Relaxed structures: Fm-3m Cu(111) on P21/c Ba2Bi2O5(10-1)

12 cells of Cu(111) on 1 of Ba2Bi2O5(10-1), with [01-1] along [010]; the film is strained by −0.4% and −1.4% in the plane and +0.6% along its normal. The learned potential PET-MAD placed the film on the substrate, for up to three pairs of terminations. DFT then relaxed up to 6 Å on each side of the interface, with the rest of the substrate held and the rest of the film rigid, and the same atoms of each slab alone.

The interface (Ba16Bi16Cu72O40), relaxed in r2SCAN+rVV10:
144
Lattice="7.5427 0 0 0 8.6203 0 0 0 44.8" pbc="T T F"
Ba 0.66 6.762 6.666
O 1.459 0.677 6.782
Bi 2.479 2.457 6.895
O 2.978 6.426 7.184
O 0.318 3.999 7.285
O 4.264 1.748 7.758
Bi 4.588 5.367 7.819
Ba 6.76 1.452 8.017
O 5.864 7.023 8
O 1.994 2.577 9.028
Ba 3.182 8.35 8.981
Bi 0.833 4.322 9.328
O 0.628 8.157 9.489
O 3.927 5.553 9.819
O 6.839 3.179 10.13
Bi 6.623 7.065 10.304
O 5.502 0.195 10.585
Ba 4.309 2.9 10.558
O 1.77 4.078 11.623
Ba 0.582 1.342 11.664
Bi 2.849 5.858 11.896
O 3.107 1.109 12.047
O 0 7.272 12.382
O 4.436 4.816 12.717
Bi 4.694 0.066 12.869
O 5.773 1.847 13.141
Ba 6.961 4.582 13.1
Ba 3.19 3.003 14.204
O 2.001 5.739 14.163
Bi 0.923 7.52 14.435
O 0.665 2.77 14.587
O 3.771 0.313 14.922
O 6.878 6.477 15.257
Bi 6.62 1.727 15.409
Ba 4.353 6.244 15.64
O 5.541 3.508 15.681
Ba 0.582 4.665 16.744
O 1.77 7.401 16.703
Bi 2.849 0.561 16.975
O 3.107 4.432 17.127
O 0 1.975 17.462
O 4.436 8.138 17.797
Bi 4.694 3.389 17.949
O 5.773 5.169 18.221
Ba 6.961 7.905 18.18
O 2.001 0.442 19.243
Ba 3.19 6.326 19.284
Bi 0.923 2.222 19.515
O 0.665 6.093 19.667
O 3.771 3.636 20.002
O 6.878 1.179 20.337
Bi 6.62 5.05 20.488
O 5.59 6.847 20.656
Ba 4.354 0.975 20.774
O 1.727 2.105 21.764
Ba 0.555 8.001 21.817
Bi 2.797 3.87 22.031
O 3.054 7.73 22.159
O 7.376 5.422 22.809
O 4.376 2.855 22.903
Bi 4.665 6.673 22.887
O 5.676 8.5 23.162
Ba 7.007 2.537 23.403
O 1.957 3.802 24.252
O 0.572 0.407 24.366
Ba 3.033 0.811 24.481
Bi 0.821 5.487 24.74
O 4.262 6.979 25.003
Ba 4.376 4.249 25.292
Bi 6.361 8.31 25.333
O 6.902 4.306 25.606
O 5.443 1.569 25.655
Cu 5.607 1.816 27.646
Cu 6.933 4.037 27.611
Cu 0.644 1.827 27.891
Cu 1.894 3.989 27.946
Cu 3.109 1.831 27.989
Cu 3.115 6.141 27.967
Cu 0.641 6.164 27.965
Cu 5.638 6.154 28.031
Cu 1.867 8.306 27.961
Cu 4.342 8.279 27.979
Cu 6.916 8.295 28.027
Cu 4.379 3.982 28.154
Cu 6.833 2.547 29.789
Cu 0.559 4.666 29.932
Cu 0.591 0.406 30.011
Cu 3.101 0.365 30.02
Cu 5.613 0.397 29.965
Cu 1.834 2.537 29.996
Cu 4.37 2.491 30.017
Cu 5.657 4.687 30.02
Cu 1.838 6.844 30.022
Cu 4.361 6.837 30.02
Cu 6.891 6.851 30.031
Cu 3.08 4.693 30.058
Cu 6.862 1.062 32.031
Cu 0.559 3.195 32.013
Cu 5.621 3.195 32.038
Cu 4.358 1.039 32.066
Cu 1.84 1.053 32.06
Cu 3.097 3.196 32.059
Cu 1.817 5.35 32.059
Cu 4.364 5.353 32.066
Cu 6.874 5.36 32.062
Cu 0.582 7.526 32.071
Cu 3.099 7.505 32.068
Cu 5.613 7.52 32.057
Cu 0.58 1.777 34.113
Cu 3.095 1.777 34.113
Cu 5.609 1.777 34.113
Cu 1.838 3.932 34.113
Cu 4.352 3.932 34.113
Cu 6.866 3.932 34.113
Cu 0.58 6.087 34.113
Cu 3.095 6.087 34.113
Cu 5.609 6.087 34.113
Cu 1.838 8.242 34.113
Cu 4.352 8.242 34.113
Cu 6.866 8.242 34.113
Cu 0.576 0.328 36.156
Cu 3.09 0.328 36.156
Cu 5.605 0.328 36.156
Cu 1.833 2.483 36.156
Cu 4.348 2.483 36.156
Cu 6.862 2.483 36.156
Cu 0.576 4.638 36.156
Cu 3.09 4.638 36.156
Cu 5.605 4.638 36.156
Cu 1.833 6.793 36.156
Cu 4.348 6.793 36.156
Cu 6.862 6.793 36.156
Cu 1.835 1.041 38.198
Cu 4.349 1.041 38.198
Cu 6.863 1.041 38.198
Cu 0.577 3.196 38.198
Cu 3.092 3.196 38.198
Cu 5.606 3.196 38.198
Cu 1.835 5.351 38.198
Cu 4.349 5.351 38.198
Cu 6.863 5.351 38.198
Cu 0.577 7.506 38.198
Cu 3.092 7.506 38.198
Cu 5.606 7.506 38.198

The strained slab of Fm-3m Cu(111) alone (Cu72), relaxed in r2SCAN+rVV10:
72
Lattice="7.5427 0 0 0 8.6203 0 0 0 24" pbc="T T F"
Cu 0.57 1.838 6.868
Cu 3.084 1.838 6.869
Cu 5.599 1.838 6.868
Cu 1.827 3.993 6.868
Cu 4.342 3.993 6.869
Cu 6.856 3.993 6.868
Cu 0.57 6.149 6.868
Cu 3.085 6.149 6.868
Cu 5.599 6.149 6.868
Cu 1.827 8.303 6.868
Cu 4.342 8.303 6.868
Cu 6.856 8.304 6.868
Cu 0.57 0.381 8.909
Cu 3.084 0.38 8.909
Cu 5.598 0.381 8.909
Cu 1.827 2.535 8.909
Cu 4.341 2.535 8.909
Cu 6.855 2.535 8.909
Cu 0.57 4.691 8.909
Cu 3.084 4.691 8.909
Cu 5.598 4.691 8.909
Cu 1.827 6.846 8.909
Cu 4.341 6.846 8.909
Cu 6.855 6.846 8.909
Cu 1.826 1.054 10.969
Cu 4.341 1.054 10.969
Cu 6.855 1.053 10.969
Cu 0.569 3.208 10.969
Cu 3.083 3.208 10.969
Cu 5.598 3.209 10.969
Cu 1.826 5.364 10.969
Cu 4.341 5.364 10.969
Cu 6.855 5.364 10.969
Cu 0.569 7.519 10.969
Cu 3.084 7.519 10.969
Cu 5.598 7.519 10.969
Cu 0.569 1.789 13.022
Cu 3.083 1.789 13.022
Cu 5.597 1.789 13.022
Cu 1.826 3.944 13.022
Cu 4.34 3.944 13.022
Cu 6.854 3.944 13.022
Cu 0.569 6.099 13.022
Cu 3.083 6.099 13.022
Cu 5.597 6.099 13.022
Cu 1.826 8.254 13.022
Cu 4.34 8.254 13.022
Cu 6.854 8.254 13.022
Cu 0.565 0.34 15.066
Cu 3.079 0.34 15.066
Cu 5.593 0.34 15.066
Cu 1.822 2.495 15.066
Cu 4.336 2.495 15.066
Cu 6.85 2.495 15.066
Cu 0.565 4.651 15.066
Cu 3.079 4.651 15.066
Cu 5.593 4.651 15.066
Cu 1.822 6.806 15.066
Cu 4.336 6.806 15.066
Cu 6.85 6.806 15.066
Cu 1.823 1.053 17.107
Cu 4.337 1.053 17.107
Cu 6.851 1.053 17.107
Cu 0.566 3.208 17.107
Cu 3.08 3.208 17.107
Cu 5.594 3.208 17.107
Cu 1.823 5.363 17.107
Cu 4.337 5.363 17.107
Cu 6.851 5.363 17.107
Cu 0.566 7.519 17.107
Cu 3.08 7.519 17.107
Cu 5.594 7.519 17.107
